Relaxed structures from a DFT study of interstitial O in amorphous In2O3

They can include metastable forms and reference structures, such as a clean host or a free molecule. Learned potentials proposed many of the starting structures, and made any amorphous part.

A periodic cell (In72O109), relaxed in r2SCAN:
181
Lattice="13.4333 0 0 0 13.4333 0 0 0 13.4333" pbc="T T T"
In 13.095 8.063 0.072
O 12.031 0.297 0.173
In 9.917 6.651 0.18
In 2.084 10.792 0.155
In 7.548 1.169 0.312
O 6.802 3.069 0.271
O 5.543 7.4 0.35
O 1.08 4.024 0.428
O 3.958 4.722 0.749
In 12.563 4.79 0.85
O 3.011 12.458 0.928
O 11.149 8.447 1.003
In 12.69 11.754 0.973
O 0.503 9.712 1.131
O 5.985 13.395 1.282
In 2.762 2.954 1.434
In 7.928 4.422 1.376
In 7.294 8.319 1.387
O 6.094 10.113 1.421
O 1.143 1.461 1.514
O 3.453 9.649 1.52
In 10.552 0.693 1.651
O 12.091 2.849 1.703
In 7.464 11.777 1.675
O 8.423 6.544 1.763
O 10.901 5.454 1.937
O 0.078 6.61 1.916
O 8.72 9.978 1.86
In 4.87 6.269 2.079
In 1.926 8.312 2.083
O 8.549 0.247 2.158
O 9.132 3.042 2.409
O 11.05 12.013 2.383
O 6.324 4.917 2.639
In 2.145 13.291 2.646
O 0.375 12.254 2.68
O 3.578 1.503 2.795
O 2.968 6.649 2.815
In 11.524 7.277 2.754
In 4.732 10.45 3.061
In 0.072 2.312 3.23
O 1.835 3.648 3.23
In 5.306 0.403 3.331
O 6.31 7.712 3.26
In 10.134 10.164 3.342
O 6.424 2.152 3.428
O 11.469 1.324 3.526
In 10.705 3.892 3.516
In 1.144 5.643 3.516
O 6.371 11.87 3.554
O 3.648 12.188 3.802
In 8.357 1.636 3.886
O 9.947 8.061 3.884
In 8.152 6.806 4.017
O 1.389 8.797 4.041
O 12.048 10.174 4.129
In 12.457 12.185 4.244
O 12.704 3.989 4.279
O 1.215 0.997 4.498
In 6.053 3.99 4.488
O 12.504 6.934 4.515
O 11.222 0.431 4.673
In 3.025 2.407 4.665
O 9.585 5.352 4.68
O 4.682 9.413 4.866
O 9.159 10.851 4.987
O 9.698 2.752 5.134
O 4.11 4.174 5.051
In 13.012 8.821 5.244
O 4.561 0.977 5.389
O 6.775 5.795 5.438
In 7.355 11.78 5.397
O 7.892 0.329 5.451
O 1.419 5.668 5.49
In 5.847 7.791 5.641
In 2.749 8.861 5.563
In 10.82 6.644 5.819
O 7.995 8.049 5.925
In 3.678 12.357 5.946
O 6.998 3.012 6.08
In 0.187 4.129 6.307
O 12.936 12.354 6.325
In 10.774 1.614 6.484
O 2.077 2.961 6.488
In 8.572 4.196 6.527
In 3.163 5.256 6.549
O 3.812 7.308 6.542
In 0.634 0.659 6.606
O 2.543 10.689 6.559
In 6.36 1.093 6.678
O 11.26 8.516 6.691
In 9.324 9.562 6.652
O 5.609 12.201 6.689
O 0.852 8.564 6.814
O 12.734 2.277 6.883
O 12.251 5.554 6.992
O 2.534 0.099 7.235
O 7.789 10.95 7.29
O 9.526 5.878 7.386
In 3.177 1.906 7.916
O 9.939 3.08 7.899
O 6.037 8.111 7.859
O 10.432 0.215 8.002
O 1.474 5.287 7.981
In 0.319 6.964 8.05
In 7.785 6.955 8.063
O 10.442 10.854 8.108
O 5.197 2.06 8.199
In 1.495 10.112 8.287
In 12.081 12.187 8.321
In 6.009 10.755 8.354
O 7.598 0.654 8.499
O 4.079 5.135 8.514
O 7.386 4.824 8.598
In 11.008 4.846 8.553
O 9.102 8.499 8.62
In 4.125 7.813 8.71
In 8.889 12.112 8.731
O 0.167 0.354 8.807
In 11.172 8.858 8.94
O 4.251 9.938 9.026
O 12.896 10.202 9.008
O 1.97 8.151 9.105
In 5.615 4.003 9.266
In 9.365 1.601 9.391
O 12.138 6.977 9.369
O 2.07 2.678 9.471
O 12.801 4.116 9.491
In 13.03 2.125 9.731
O 5.535 12.375 9.748
In 2.331 4.835 9.787
O 1.879 11.385 9.844
O 7.681 10.715 9.934
In 6.122 0.938 9.994
O 7.648 6.962 10.351
O 10.338 4.981 10.541
O 12.154 12.415 10.53
In 3.823 11.375 10.586
O 9.042 13.104 10.603
O 11.118 1.707 10.678
O 5.006 2.535 10.724
In 8.21 4.959 10.726
O 3.924 7.103 10.717
In 8.398 8.883 10.706
O 8.39 2.848 10.774
In 0.913 12.915 10.827
In 12.451 5.539 11.031
O 10.498 9.383 10.979
O 1.131 5.989 11.137
In 2.023 8.093 11.236
In 12.418 10.464 11.235
In 2.839 2.032 11.332
O 6.105 4.982 11.329
O 3.106 13.367 11.34
O 0.695 1.509 11.541
In 7.049 11.874 11.539
O 3.159 4.17 11.603
In 5.833 7.048 11.594
O 0.067 8.785 11.627
O 6.298 9.066 11.656
In 10.712 13.268 11.874
O 6.454 0.447 12.05
In 10.153 3.148 12.044
O 3.093 9.785 12.029
O 5.098 11.498 12.375
O 12.143 3.673 12.485
In 5.13 3.629 12.637
O 0.51 11.715 12.573
O 9.016 4.846 12.935
O 11.953 6.379 12.873
O 8.658 8.249 12.933
O 11.259 11.242 12.915
In 2.288 5.479 12.994
O 9.597 1.355 13.19
In 4.904 9.53 13.192
O 8.331 11.632 13.159
In 4.478 13.371 13.18
O 3.8 1.986 13.258
In 13.252 2.02 13.397
O 1.877 7.465 13.399
In 9.75 9.981 13.387

A periodic cell (In72O109), relaxed in HSE06:
181
Lattice="13.4333 0 0 0 13.4333 0 0 0 13.4333" pbc="T T T"
In 9.755 10.008 0.026
In 13.113 8.051 0.078
O 12.028 0.281 0.172
O 6.816 3.068 0.248
In 9.932 6.653 0.192
In 2.096 10.787 0.156
In 7.555 1.171 0.3
O 5.553 7.416 0.324
O 1.086 4.025 0.421
O 3.947 4.716 0.718
In 12.574 4.786 0.848
O 3.011 12.452 0.935
O 11.181 8.425 1.017
In 12.703 11.743 0.962
O 0.533 9.694 1.133
O 5.987 13.41 1.283
In 2.758 2.938 1.417
In 7.917 4.431 1.362
In 7.31 8.325 1.373
O 6.092 10.118 1.431
O 1.142 1.458 1.51
O 3.462 9.653 1.529
In 10.545 0.606 1.648
O 12.118 2.861 1.696
O 8.423 6.532 1.742
In 7.442 11.784 1.688
O 10.918 5.453 1.933
O 0.096 6.59 1.945
O 8.716 9.999 1.891
In 4.899 6.284 2.037
In 1.94 8.324 2.088
O 8.543 0.252 2.163
O 9.104 3.087 2.431
O 11.055 11.968 2.361
O 6.283 4.885 2.593
In 2.141 13.287 2.645
O 0.37 12.254 2.675
O 3.568 1.494 2.794
O 3.007 6.667 2.774
In 11.529 7.256 2.764
In 4.737 10.442 3.078
In 0.06 2.307 3.221
O 1.837 3.631 3.207
O 6.332 7.707 3.193
In 5.297 0.414 3.334
In 10.126 10.16 3.381
O 11.454 1.285 3.495
O 6.412 2.154 3.455
In 10.693 3.903 3.508
In 1.253 5.632 3.463
O 6.355 11.884 3.565
O 9.934 8.064 3.846
O 3.636 12.175 3.817
In 8.348 1.653 3.865
In 8.146 6.835 4.015
O 1.39 8.767 4.054
O 12.026 10.197 4.196
O 12.664 3.942 4.282
In 12.483 12.184 4.254
O 1.206 1.004 4.484
In 6.029 4.011 4.469
O 12.451 6.946 4.545
O 11.234 0.424 4.63
In 3.011 2.403 4.66
O 9.573 5.361 4.692
O 4.672 9.347 4.845
O 9.112 10.836 4.997
O 9.7 2.732 5.126
O 4.095 4.159 5.063
In 13 8.805 5.243
O 7.862 0.363 5.439
O 4.559 0.989 5.382
O 1.414 5.636 5.441
O 6.73 5.825 5.362
In 7.352 11.818 5.406
In 2.74 8.869 5.575
In 5.835 7.762 5.679
In 10.799 6.64 5.848
O 7.976 8.053 5.919
In 3.664 12.381 5.949
O 6.99 3.069 6.079
In 0.156 4.142 6.261
O 12.945 12.39 6.327
In 10.79 1.599 6.462
O 2.05 2.956 6.476
In 8.614 4.171 6.495
In 3.138 5.255 6.545
In 0.637 0.689 6.613
O 3.76 7.311 6.575
O 2.566 10.685 6.586
In 6.36 1.148 6.669
O 11.211 8.516 6.693
In 9.276 9.562 6.666
O 5.596 12.22 6.674
O 12.727 2.283 6.843
O 0.821 8.577 6.822
O 12.232 5.542 7.005
O 2.536 0.146 7.214
O 7.782 10.997 7.307
O 9.507 5.847 7.397
In 3.188 1.952 7.897
O 9.948 3.063 7.884
O 6.018 7.955 7.856
O 10.437 0.223 7.989
O 1.452 5.315 7.961
In 7.795 6.924 8.117
In 0.322 6.985 8.068
O 10.441 10.867 8.095
O 5.199 2.042 8.21
In 1.464 10.135 8.285
In 12.081 12.201 8.317
In 6.014 10.894 8.369
O 7.604 0.672 8.511
O 4.005 4.949 8.488
In 11.013 4.808 8.553
O 9.073 8.507 8.618
O 7.377 4.82 8.659
In 4.118 7.885 8.711
O 0.144 0.362 8.812
In 8.915 12.116 8.751
In 11.157 8.866 8.909
O 4.337 9.969 9.046
O 12.886 10.222 8.995
O 1.976 8.205 9.115
In 5.608 4.004 9.286
In 9.381 1.602 9.389
O 12.155 7.008 9.368
O 2.057 2.628 9.474
O 12.806 4.101 9.514
In 13.043 2.115 9.771
In 2.271 4.773 9.757
O 1.899 11.405 9.828
O 5.514 12.415 9.775
In 6.142 0.949 10.003
O 7.689 10.751 9.959
O 7.686 6.969 10.397
O 10.35 4.991 10.523
O 12.172 12.398 10.542
In 3.822 11.379 10.6
O 9.086 13.117 10.596
O 11.13 1.705 10.683
O 5.028 2.532 10.734
O 3.953 7.139 10.685
In 8.413 8.905 10.716
O 8.439 2.853 10.783
In 8.218 4.954 10.752
In 0.911 12.897 10.843
O 10.51 9.383 10.917
In 12.442 5.555 11.019
O 1.134 5.984 11.104
In 2.031 8.086 11.239
In 12.396 10.439 11.224
In 2.848 2.013 11.331
O 6.104 4.996 11.346
O 3.1 13.357 11.369
O 0.699 1.488 11.562
O 3.138 4.147 11.573
In 5.845 7.065 11.578
In 7.046 11.867 11.571
O 0.088 8.805 11.651
O 6.336 9.073 11.686
In 10.74 13.279 11.863
O 6.477 0.435 12.05
O 3.106 9.778 12.041
In 10.165 3.141 12.057
O 5.096 11.501 12.38
O 12.142 3.663 12.492
In 5.129 3.631 12.637
O 0.522 11.706 12.589
O 9.038 4.852 12.931
O 11.972 6.372 12.873
O 11.266 11.215 12.913
In 2.283 5.455 12.961
O 8.709 8.282 12.957
O 9.607 1.342 13.206
In 4.919 9.536 13.198
O 8.32 11.631 13.186
In 4.476 13.366 13.194
O 3.809 1.981 13.252
In 13.243 2.014 13.409
O 1.873 7.434 13.383

A periodic cell (In72O109, charge -1, net moment 1 μB), relaxed in r2SCAN:
181
Lattice="13.4333 0 0 0 13.4333 0 0 0 13.4333" pbc="T T T"
O 11.952 0.366 0.132
In 13.097 8.059 0.068
In 9.735 10.029 0.057
O 6.792 3.078 0.247
In 9.909 6.685 0.185
In 2.031 10.793 0.16
In 7.524 1.166 0.309
O 5.519 7.384 0.341
O 1.07 4.012 0.377
O 3.938 4.705 0.739
In 12.557 4.799 0.829
In 12.602 11.83 0.901
O 2.996 12.446 0.926
O 11.148 8.435 1.035
O 0.497 9.671 1.138
In 7.956 4.408 1.339
O 5.971 13.39 1.267
In 2.714 2.92 1.4
In 7.258 8.311 1.378
O 6.07 10.125 1.419
O 1.093 1.437 1.478
O 3.435 9.654 1.505
In 10.541 1.147 1.592
O 12.059 2.887 1.652
In 7.482 11.787 1.708
O 8.42 6.538 1.761
O 0.093 6.554 1.918
O 8.655 9.923 1.905
O 10.901 5.449 1.958
O 8.594 0.283 2.106
In 4.875 6.234 2.068
In 1.923 8.315 2.083
O 10.938 11.732 2.248
O 9.204 3.008 2.378
O 6.366 4.903 2.61
O 0.31 12.236 2.605
In 2.093 13.261 2.64
O 3.555 1.481 2.752
O 2.982 6.661 2.814
In 11.57 7.252 2.758
In 4.701 10.465 3.04
In 13.401 2.181 3.224
O 1.771 3.584 3.189
In 5.294 0.421 3.296
O 6.29 7.673 3.252
O 11.606 0.962 3.4
O 6.47 2.139 3.369
In 10.127 10.069 3.365
In 1.214 5.588 3.47
O 6.333 11.895 3.542
In 10.721 3.907 3.552
O 3.61 12.183 3.797
In 8.38 1.582 3.894
O 9.959 7.983 3.906
In 8.134 6.765 4.009
O 1.383 8.904 4.016
In 12.141 12.431 3.96
O 12.687 3.889 4.312
O 11.89 10.418 4.424
O 1.26 0.977 4.511
In 6.074 3.961 4.451
O 12.525 7.063 4.539
In 3.009 2.408 4.619
O 9.571 5.29 4.721
O 4.679 9.406 4.834
O 4.111 4.212 4.898
O 9.024 10.763 4.934
O 9.846 2.581 5.083
In 13.002 8.995 5.239
O 4.588 1.002 5.343
O 7.895 0.276 5.442
O 1.412 5.666 5.444
O 6.764 5.766 5.419
In 7.29 11.748 5.397
In 2.738 8.855 5.542
In 5.828 7.77 5.615
In 10.824 6.683 5.8
O 7.983 8.023 5.915
In 3.675 12.381 5.922
O 12.068 13.238 5.926
O 7.11 2.961 5.977
In 0.209 4.128 6.311
In 10.921 1.534 6.501
O 2.192 3.099 6.452
In 8.615 4.181 6.535
In 3.169 5.225 6.49
O 3.788 7.29 6.5
In 0.579 0.471 6.569
In 9.298 9.573 6.647
O 2.712 10.644 6.64
In 6.374 1.087 6.66
O 11.228 8.53 6.715
O 5.594 12.23 6.694
O 0.846 8.588 6.771
O 0.24 11.689 6.792
O 12.256 5.569 6.944
O 12.853 2.303 7.05
O 2.541 0.147 7.183
O 7.772 10.97 7.306
O 9.533 5.898 7.382
O 9.996 3.084 7.844
O 5.997 8.067 7.817
In 3.172 1.946 7.868
O 1.468 5.335 7.951
In 0.307 7.003 8.012
In 7.766 6.96 8.032
O 10.399 0.226 8.096
O 10.419 10.865 8.085
O 5.203 2.088 8.151
In 1.346 10.2 8.208
In 12.068 12.153 8.304
In 6.009 10.798 8.378
O 7.583 0.672 8.484
In 11.037 4.876 8.528
O 4.061 5.095 8.467
O 7.379 4.825 8.558
O 9.042 8.52 8.613
In 4.078 7.854 8.668
In 8.888 12.13 8.748
O 0.148 0.301 8.787
In 11.117 8.814 8.937
O 1.941 8.219 9.069
O 4.328 9.925 9.107
O 12.815 10.119 9.086
In 5.606 4.009 9.246
O 12.123 6.944 9.34
In 9.352 1.635 9.355
O 2.051 2.686 9.426
O 12.807 4.139 9.489
In 13.031 2.131 9.584
O 5.51 12.409 9.745
In 2.316 4.848 9.75
O 1.845 11.365 9.831
In 6.124 0.956 9.983
O 7.674 10.734 9.957
O 7.614 6.976 10.341
O 10.321 4.994 10.513
O 12.117 12.406 10.512
O 11.116 1.74 10.629
In 3.79 11.381 10.577
O 8.982 13.128 10.632
O 4.982 2.535 10.693
O 8.353 2.881 10.711
In 8.189 4.989 10.697
O 3.888 7.098 10.671
In 8.377 8.893 10.735
In 0.865 12.902 10.799
In 12.454 5.549 11.024
O 10.475 9.319 10.957
O 1.128 6.006 11.114
In 2 8.12 11.199
In 12.358 10.437 11.216
In 2.815 2.024 11.287
O 6.079 4.984 11.305
O 3.071 13.358 11.334
O 0.674 1.513 11.471
O 3.143 4.167 11.569
In 5.788 7.053 11.569
O 0.052 8.785 11.634
In 7.044 11.903 11.552
O 6.286 9.056 11.68
In 10.69 13.309 11.842
O 6.425 0.469 12.047
In 10.156 3.2 11.956
O 3.064 9.796 12.035
O 5.085 11.505 12.356
O 12.14 3.705 12.453
In 5.11 3.621 12.616
O 0.469 11.724 12.568
O 11.201 11.255 12.84
O 9.018 4.878 12.913
O 11.94 6.391 12.87
In 2.285 5.478 12.96
O 8.662 8.289 12.955
O 9.548 1.476 13.126
O 3.774 1.982 13.223
In 4.88 9.547 13.191
O 8.297 11.639 13.19
In 4.451 13.366 13.17
In 13.259 2.036 13.324
O 1.874 7.454 13.388

A periodic cell (In72O109, charge -1, net moment 1 μB), relaxed in HSE06:
181
Lattice="13.4333 0 0 0 13.4333 0 0 0 13.4333" pbc="T T T"
O 11.933 0.388 0.097
In 13.129 8.042 0.079
O 6.811 3.084 0.232
In 9.927 6.724 0.191
In 2.033 10.784 0.169
In 7.524 1.169 0.291
O 5.545 7.397 0.323
In 9.787 10.128 0.26
O 1.077 4.002 0.367
O 3.939 4.693 0.716
In 12.567 4.799 0.83
In 12.595 11.881 0.849
O 2.989 12.437 0.933
O 11.192 8.405 1.069
O 0.553 9.623 1.144
In 7.972 4.423 1.313
O 5.964 13.418 1.28
In 2.712 2.893 1.382
In 7.278 8.336 1.359
O 6.061 10.145 1.432
In 10.524 1.248 1.536
O 1.093 1.426 1.461
O 3.451 9.656 1.518
O 12.082 2.884 1.618
O 8.429 6.538 1.73
In 7.444 11.81 1.735
O 10.928 5.437 1.981
In 4.931 6.242 2.027
O 0.122 6.514 1.951
O 8.611 9.944 2.001
O 8.601 0.304 2.088
In 1.955 8.319 2.094
O 10.946 11.546 2.172
O 9.215 3.03 2.369
O 6.369 4.877 2.581
O 0.296 12.235 2.559
In 2.087 13.249 2.64
O 3.548 1.467 2.751
O 3.046 6.674 2.773
In 11.593 7.228 2.775
In 4.708 10.456 3.062
In 13.374 2.142 3.197
O 1.767 3.56 3.159
O 6.314 7.674 3.182
In 5.287 0.436 3.316
O 11.587 0.895 3.281
O 6.472 2.141 3.418
In 1.354 5.571 3.411
In 10.1 10.028 3.453
In 10.695 3.928 3.576
O 6.318 11.916 3.567
O 3.589 12.159 3.815
In 8.384 1.566 3.86
O 9.943 7.952 3.895
In 12.12 12.401 3.893
In 8.112 6.785 3.999
O 1.393 8.856 4.038
O 12.626 3.77 4.337
In 6.055 3.978 4.442
O 1.249 0.976 4.477
O 11.882 10.424 4.455
In 2.988 2.397 4.61
O 12.473 7.086 4.578
O 9.542 5.292 4.742
O 4.676 9.35 4.822
O 4.094 4.192 4.908
O 9.002 10.774 4.989
O 9.82 2.553 5.071
In 13 8.989 5.236
O 4.576 1.006 5.346
O 6.709 5.804 5.349
O 7.849 0.312 5.435
O 1.402 5.62 5.388
In 7.28 11.783 5.424
In 2.739 8.867 5.565
In 5.815 7.748 5.656
In 10.787 6.695 5.822
O 12.077 13.304 5.808
O 7.96 8.03 5.923
In 3.648 12.37 5.931
O 7.061 3.036 6.028
In 0.177 4.126 6.264
O 2.161 3.083 6.434
In 10.925 1.537 6.49
In 8.637 4.165 6.53
In 3.141 5.215 6.485
O 3.744 7.285 6.529
In 0.548 0.512 6.556
In 6.36 1.14 6.657
O 11.175 8.541 6.715
In 9.243 9.578 6.696
O 2.683 10.636 6.655
O 5.567 12.227 6.688
O 0.811 8.599 6.791
O 0.083 11.779 6.787
O 12.231 5.555 6.933
O 2.505 0.17 7.135
O 12.839 2.313 7.054
O 7.753 11.013 7.343
O 9.514 5.878 7.397
In 3.166 1.95 7.838
O 9.998 3.082 7.832
O 5.978 7.952 7.829
O 1.446 5.336 7.921
In 0.31 7.001 8.012
O 10.404 0.229 8.076
In 7.775 6.953 8.088
O 10.407 10.875 8.113
O 5.181 2.062 8.171
In 1.368 10.175 8.24
In 5.998 10.892 8.401
In 12.049 12.162 8.351
O 7.581 0.69 8.494
In 11.048 4.86 8.525
O 4.003 4.978 8.455
O 7.354 4.847 8.614
O 9.023 8.528 8.624
In 4.077 7.886 8.681
O 0.137 0.311 8.799
In 8.896 12.136 8.778
In 11.123 8.813 8.899
O 1.954 8.223 9.086
O 4.374 9.939 9.123
O 12.835 10.125 9.071
In 9.362 1.637 9.347
In 5.59 4.011 9.262
O 12.141 6.947 9.324
O 2.057 2.641 9.421
O 12.814 4.131 9.504
In 13.042 2.128 9.595
In 2.259 4.786 9.718
O 1.872 11.394 9.812
O 5.489 12.429 9.77
In 6.136 0.95 9.994
O 7.691 10.76 10.006
O 7.668 7.001 10.411
O 10.335 5.006 10.496
O 12.142 12.386 10.526
O 11.129 1.746 10.613
In 3.791 11.379 10.599
O 9.02 13.155 10.625
O 5.019 2.534 10.707
O 8.4 2.904 10.699
In 8.192 4.996 10.713
O 3.931 7.143 10.668
In 8.433 8.924 10.785
In 0.87 12.896 10.804
O 10.53 9.279 10.881
In 12.454 5.562 11.017
O 1.137 5.99 11.084
In 2.02 8.1 11.216
In 12.344 10.401 11.202
In 2.836 2.007 11.279
O 6.08 5.006 11.319
O 3.074 13.353 11.357
O 0.689 1.504 11.475
O 3.135 4.144 11.534
In 5.816 7.082 11.566
In 7.043 11.875 11.609
O 0.089 8.801 11.663
O 6.333 9.075 11.738
In 10.714 13.326 11.813
In 10.176 3.222 11.93
O 6.446 0.445 12.048
O 3.072 9.792 12.051
O 12.146 3.713 12.45
O 5.079 11.509 12.371
In 5.119 3.627 12.615
O 0.484 11.723 12.578
O 11.199 11.251 12.801
O 9.049 4.91 12.905
In 2.291 5.443 12.93
O 11.96 6.391 12.875
O 8.753 8.397 13.009
O 9.537 1.516 13.104
O 3.788 1.979 13.215
In 4.887 9.554 13.207
O 8.293 11.662 13.249
In 4.444 13.361 13.19
In 13.271 2.046 13.31
O 1.884 7.406 13.373

A periodic cell (In72O109, charge -2), relaxed in r2SCAN:
181
Lattice="13.4333 0 0 0 13.4333 0 0 0 13.4333" pbc="T T T"
In 9.736 10.005 0.004
O 11.95 0.382 0.101
In 13.111 8.055 0.096
O 6.785 3.07 0.245
In 9.919 6.669 0.201
In 2.023 10.797 0.16
In 7.515 1.159 0.286
O 5.513 7.379 0.338
O 1.083 4.023 0.367
O 3.938 4.708 0.747
In 12.575 4.807 0.834
In 12.59 11.852 0.901
O 2.981 12.454 0.926
O 11.155 8.431 1.043
O 0.502 9.68 1.157
In 7.951 4.398 1.335
O 5.964 13.386 1.259
In 2.709 2.922 1.402
In 7.27 8.3 1.362
O 6.08 10.12 1.414
In 10.53 1.179 1.54
O 1.092 1.441 1.476
O 3.441 9.667 1.505
O 12.082 2.909 1.641
In 7.492 11.78 1.69
O 8.424 6.514 1.764
O 0.109 6.554 1.935
O 8.667 9.919 1.876
O 10.921 5.457 1.973
O 8.587 0.281 2.072
In 4.889 6.232 2.073
In 1.935 8.334 2.102
O 10.916 11.75 2.237
O 9.214 3.005 2.361
O 6.356 4.875 2.602
O 0.278 12.275 2.609
In 2.085 13.264 2.649
O 3.558 1.485 2.748
O 3.001 6.678 2.827
In 11.587 7.262 2.774
In 4.717 10.467 3.033
In 13.386 2.162 3.232
O 1.755 3.58 3.187
O 6.309 7.657 3.227
In 5.297 0.423 3.291
O 11.546 0.999 3.337
In 10.129 10.069 3.343
O 6.493 2.129 3.388
In 1.254 5.593 3.471
O 6.349 11.9 3.533
In 10.723 3.9 3.551
O 3.617 12.176 3.789
In 8.409 1.556 3.867
O 9.958 7.99 3.897
In 12.082 12.471 3.947
In 8.15 6.766 4.004
O 1.399 8.941 4.027
O 12.661 3.833 4.361
O 11.894 10.434 4.388
O 1.263 0.964 4.509
In 6.071 3.949 4.455
In 2.996 2.396 4.625
O 12.537 7.11 4.556
O 9.592 5.304 4.714
O 4.707 9.373 4.792
O 4.101 4.215 4.867
O 9.033 10.757 4.927
O 9.801 2.613 5.098
O 4.586 0.998 5.33
In 13.006 9.053 5.269
O 7.902 0.288 5.435
O 1.402 5.646 5.447
O 6.772 5.762 5.399
In 7.307 11.756 5.39
In 2.764 8.862 5.546
In 5.832 7.755 5.607
In 10.843 6.69 5.806
O 12.022 13.376 5.821
O 7.987 8.018 5.913
In 3.69 12.347 5.919
O 7.055 2.992 6.041
In 0.21 4.112 6.34
In 10.939 1.574 6.505
O 2.214 3.122 6.459
In 8.634 4.164 6.509
In 3.169 5.216 6.485
O 3.795 7.272 6.481
In 0.531 0.308 6.586
In 6.363 1.087 6.653
O 11.223 8.536 6.725
In 9.295 9.565 6.651
O 2.899 10.576 6.704
O 5.618 12.26 6.689
O 0.867 8.597 6.765
O 12.263 5.574 6.95
O 0.174 11.624 6.971
O 12.881 2.298 7.132
O 2.531 0.119 7.15
O 7.765 10.96 7.296
O 9.53 5.889 7.373
O 10.003 3.091 7.849
O 5.992 8.045 7.803
In 3.127 1.912 7.867
O 1.471 5.359 7.961
In 7.759 6.942 8.027
In 0.318 7.041 8.033
O 10.403 0.212 8.088
In 1.332 10.291 8.149
O 10.386 10.837 8.112
O 5.166 2.059 8.155
In 12.055 12.099 8.306
In 5.996 10.811 8.364
O 7.578 0.675 8.478
In 11.04 4.892 8.535
O 4.074 5.104 8.459
O 7.378 4.819 8.568
O 9.033 8.499 8.624
In 4.066 7.864 8.654
In 8.88 12.135 8.739
O 0.194 0.304 8.833
In 11.096 8.802 8.968
O 1.949 8.236 9.063
In 5.603 3.991 9.226
O 4.395 9.893 9.189
O 12.798 10.032 9.151
In 9.357 1.628 9.345
O 12.115 6.933 9.348
O 2.061 2.712 9.429
In 13.047 2.143 9.54
O 12.803 4.151 9.502
O 5.498 12.412 9.739
In 2.338 4.875 9.752
O 7.663 10.735 9.946
O 1.84 11.325 9.876
In 6.109 0.954 9.97
O 7.594 6.972 10.338
O 10.311 5.006 10.517
O 12.11 12.389 10.499
O 11.123 1.744 10.613
In 3.787 11.373 10.586
O 8.976 13.13 10.626
O 4.986 2.541 10.694
O 8.357 2.879 10.7
In 8.178 4.986 10.697
O 3.876 7.088 10.668
In 8.348 8.888 10.731
In 0.865 12.906 10.788
In 12.462 5.551 11.034
O 10.432 9.317 11.015
O 1.135 6.019 11.12
In 1.993 8.139 11.185
In 12.364 10.428 11.226
In 2.81 2.033 11.286
O 6.077 4.984 11.313
O 3.082 13.368 11.328
O 0.685 1.523 11.474
In 7.032 11.899 11.54
O 3.151 4.178 11.572
In 5.773 7.052 11.563
O 0.053 8.779 11.668
O 6.297 9.052 11.699
In 10.698 13.312 11.814
In 10.165 3.207 11.933
O 6.415 0.465 12.034
O 3.064 9.788 12.051
O 5.08 11.503 12.362
O 12.142 3.716 12.451
In 5.105 3.625 12.616
O 0.464 11.736 12.573
O 11.204 11.261 12.842
O 9.022 4.867 12.917
O 11.949 6.393 12.88
In 2.298 5.495 12.96
O 8.65 8.252 12.968
O 9.535 1.483 13.096
O 3.771 1.988 13.223
In 4.878 9.543 13.197
O 8.291 11.621 13.167
In 4.439 13.368 13.167
In 13.269 2.048 13.316
O 1.884 7.463 13.406
